Relaxed point defects in Bi2Si2O7 (C2/m)

Each is one defect in a periodic cell, named by the atoms that it adds and removes. Nearby atoms may have rearranged, and its site needn't be the most stable one. Unless it was free, the lattice is the bulk crystal's, which may come from another functional.

One interstitial S atom (Bi16O56SSi16, charge -2), loosely relaxed in r2SCAN:
89
Lattice="5.4396 0 9.297 7.0934 9.2706 0.015 -7.0934 9.2706 -0.015" pbc="T T T"
Bi -0.113 11.998 0.018
Bi -0.072 2.821 0.096
Bi 3.515 11.067 0.071
Bi -3.714 11.103 0.283
O -1.988 6.073 1.047
O 5.141 6.065 1.045
O 1.456 7.897 1.048
O -2.032 12.674 1.107
O 1.595 16.969 1.09
O 1.277 1.088 1.194
O 4.282 9.108 1.199
O 0.73 13.91 1.156
O 0.656 4.83 1.284
O -2.882 9.047 1.341
O 1.77 10.619 1.297
O 5.156 12.627 1.28
Si 1.229 9.232 1.946
Si -2.303 4.772 1.971
Si 4.756 4.765 1.96
Si 1.121 18.247 1.998
O -0.378 9.602 2.076
O 3.142 4.825 2.267
O 3.163 13.964 2.277
O 6.65 8.757 2.427
Si 5.043 9.013 2.645
Si -1.881 9.253 2.626
Si 1.539 13.926 2.572
Si 1.555 4.761 2.655
O 1.236 3.343 3.374
O -1.521 4.847 3.404
O 1.932 9.084 3.421
O 4.78 10.408 3.424
O -2.471 10.591 3.365
O 1.172 12.601 3.418
O -1.52 13.965 3.358
O 1.204 15.26 3.419
O 2.016 18.305 3.378
O 4.571 7.737 3.535
O 1.235 6.041 3.633
O -1.772 7.976 3.592
Bi 2.975 16.353 4.215
Bi 2.742 11.035 4.491
Bi 6.324 12.039 4.456
Bi -0.837 12.182 4.503
Bi 2.735 1.559 4.617
Bi 2.761 7.463 4.812
Bi -0.717 6.4 4.852
Bi 6.358 6.557 4.951
O 7.525 10.402 5.635
O 4.252 3.205 5.655
O 0.859 10.732 5.749
O 4.298 12.394 5.65
O -3.447 9.335 5.824
O 4.287 15.068 5.825
O 4.309 5.895 5.901
O 3.484 9.466 5.942
O 7.033 13.612 5.875
O 0.798 8.043 5.951
O -0.152 13.763 5.964
S 8.663 7.251 6.197
Si 3.936 4.482 6.611
O 6.092 8.129 6.563
Si 3.93 13.679 6.585
Si 0.472 9.455 6.677
Si 6.985 9.466 6.86
O 2.338 4.451 6.968
O -1.121 9.521 7.002
O 2.341 13.558 6.961
Si 4.372 0.154 7.283
Si 0.755 13.659 7.339
Si 7.824 13.706 7.301
Si 4.129 9.64 7.437
O 5.666 10.302 7.501
O 4.756 4.456 8.026
O 0.347 5.85 7.977
O 4.8 13.676 7.981
O 3.945 1.487 8.123
O 1.225 9.434 8.138
O 8.114 9.438 8.071
O 0.363 12.307 8.178
O 7.485 12.435 8.247
O 4.053 17.365 8.165
O 7.534 5.655 8.322
O 3.929 8.264 8.268
O 3.477 10.922 8.253
Bi 9.132 7.481 9.01
Bi 5.58 6.444 9.12
Bi 2.013 7.504 9.157
Bi 5.549 15.624 9.17

One interstitial S atom (Bi16O56SSi16), loosely relaxed in r2SCAN:
89
Lattice="5.4396 0 9.297 7.0934 9.2706 0.015 -7.0934 9.2706 -0.015" pbc="T T T"
Bi -3.676 11.068 0.054
Bi 3.456 11.1 0.098
Bi -0.151 2.892 0.235
Bi -0.146 12.039 0.24
O 1.655 7.789 1.018
O 1.5 1.193 1.123
O 5.027 6.105 1.102
O -1.985 6.17 1.064
O 1.682 17.042 1.072
O -2.852 9.129 1.201
O 4.882 12.774 1.227
O 0.675 4.875 1.25
O 4.245 9.104 1.255
O 1.615 10.5 1.256
O -2.138 12.699 1.262
O 0.679 13.996 1.285
Si 1.248 9.075 1.941
Si 1.217 18.354 1.921
Si 4.662 4.828 2.044
Si -2.429 4.899 2.001
O 6.716 8.901 2.242
O -0.373 9.04 2.169
O 3.079 14.35 2.402
O 3.075 4.947 2.467
Si 5.129 9.036 2.633
Si -1.96 9.112 2.593
Si 1.455 4.862 2.688
Si 1.488 14.129 2.711
O -5.068 9.209 3.334
O 1.111 3.435 3.375
O -1.554 4.819 3.384
O 5.553 4.804 3.436
O 2.032 9.046 3.377
O 4.887 10.425 3.427
O -2.276 10.502 3.371
O -2.295 7.823 3.528
O 1.221 12.745 3.505
O 1.026 6.144 3.612
O 4.712 7.757 3.57
O 1.001 15.436 3.561
Bi 2.853 1.884 4.417
Bi 2.849 11.024 4.399
Bi -0.711 12.13 4.547
Bi 6.344 12.097 4.535
Bi 2.606 16.812 4.677
Bi -0.931 6.434 4.802
Bi 6.143 6.436 4.825
Bi 2.631 7.465 4.794
O 0.902 10.794 5.648
O 4.279 3.201 5.717
O 7.871 10.796 5.671
O 0.633 8.098 5.789
O 7.824 8.102 5.785
O 3.401 9.401 5.85
O 4.26 12.133 5.815
O 4.021 14.693 5.776
O 3.385 0.339 5.855
O 4.167 5.854 5.921
O -0.105 13.741 5.93
O 6.942 13.723 5.946
Si 0.389 9.523 6.535
Si 7.483 9.487 6.571
Si 3.867 4.452 6.681
O -1.21 9.819 6.743
Si 3.826 13.385 6.746
O 5.87 9.52 6.868
S 4.055 16.193 6.957
O 2.27 4.34 7.051
Si 4.313 0.496 7.199
O 2.254 13.302 7.185
Si 4.275 9.452 7.252
Si 0.658 13.645 7.376
Si 7.75 13.687 7.371
O 3.959 8.059 8.022
O 1.166 9.439 7.976
O 8.287 9.457 7.997
O 3.906 1.773 8.11
O 4.733 4.507 8.086
O 0.333 5.81 8.132
O 7.524 5.802 8.132
O 4.753 13.563 8.085
O 11.177 8.47 8.187
O 3.891 10.715 8.209
O 7.217 3.11 8.277
O 7.345 12.389 8.282
Bi 5.517 6.447 9.126
Bi 2.002 7.485 9.118
Bi 9.085 7.487 9.124
Bi 5.541 15.651 9.237

One interstitial S atom (Bi16O56SSi16, charge -1, atomic moments summing to 0.8 μB), loosely relaxed in r2SCAN:
89
Lattice="5.4396 0 9.297 7.0934 9.2706 0.015 -7.0934 9.2706 -0.015" pbc="T T T"
Bi 3.485 10.902 0.033
Bi -0.05 12.121 0.116
Bi -0.093 2.823 0.217
Bi -3.634 11.064 0.158
Bi 3.33 7.156 0.474
O -2.048 6.1 0.995
O 1.048 7.969 1.048
O 1.673 16.993 1.1
O 1.453 1.133 1.19
O 0.694 4.901 1.212
O -2.805 9.105 1.225
O -2.001 12.623 1.221
O 5.114 6.013 1.265
O 4.261 9.069 1.267
O 1.625 10.597 1.279
O 5.004 12.67 1.258
O 0.681 13.997 1.266
Si -2.393 4.817 1.965
Si 1.061 9.253 2.02
Si 1.205 18.285 1.982
Si 4.73 4.671 2.09
O 6.699 8.751 2.245
O 3.102 4.742 2.35
O 3.111 14.164 2.37
O -0.466 9.543 2.52
Si 1.471 4.819 2.65
Si 5.139 8.996 2.662
Si -2.076 9.237 2.692
Si 1.504 14.081 2.689
O 1.085 3.395 3.322
O -1.495 4.866 3.336
O 2.033 9.074 3.332
O -2.568 10.636 3.352
O 1.979 18.41 3.42
O 5.524 4.649 3.516
O 4.989 10.385 3.455
O 1.189 12.711 3.503
O 1.163 6.107 3.591
O 4.639 7.719 3.558
O -2.335 7.913 3.602
O 1.1 15.383 3.593
Bi 2.899 11.114 4.352
Bi 2.741 1.858 4.532
Bi 6.336 12.113 4.547
Bi -0.71 12.053 4.609
Bi -1.009 6.45 4.81
Bi 6.138 6.393 4.789
Bi 2.576 7.517 4.801
Bi 2.56 16.796 4.859
O 4.167 14.903 5.609
O 4.215 3.173 5.726
O 0.66 8.253 5.747
O 1.128 10.949 5.677
O 7.652 8.124 5.772
O 3.389 9.472 5.808
O 7.772 10.787 5.79
O 4.263 12.296 5.778
O 3.48 0.254 5.872
O 6.951 13.758 5.923
O 4.238 5.867 5.952
O -0.176 13.72 5.953
Si 0.509 9.675 6.499
O -1.063 10.232 6.466
Si 3.868 13.656 6.606
Si 3.868 4.456 6.658
Si 7.354 9.462 6.653
O 2.264 4.46 6.999
Si -2.478 9.586 7.045
O 5.755 9.576 6.954
O 2.281 13.548 6.985
Si 4.157 9.501 7.26
Si 7.753 13.751 7.349
Si 0.694 13.705 7.351
O 5.164 17.354 7.379
S 3.072 16.412 7.682
O 3.831 8.089 7.991
O 1.108 9.501 8.009
O 4.771 13.744 7.989
O 4.682 4.388 8.075
O 7.481 5.848 8.112
O 0.29 5.881 8.081
O 8.107 9.364 8.087
O 3.757 10.767 8.208
O 4.11 1.251 8.288
O 0.285 12.429 8.282
O 7.419 12.456 8.278
Bi 5.369 6.436 9.057
Bi 1.898 7.49 9.126
Bi 5.436 15.706 9.163
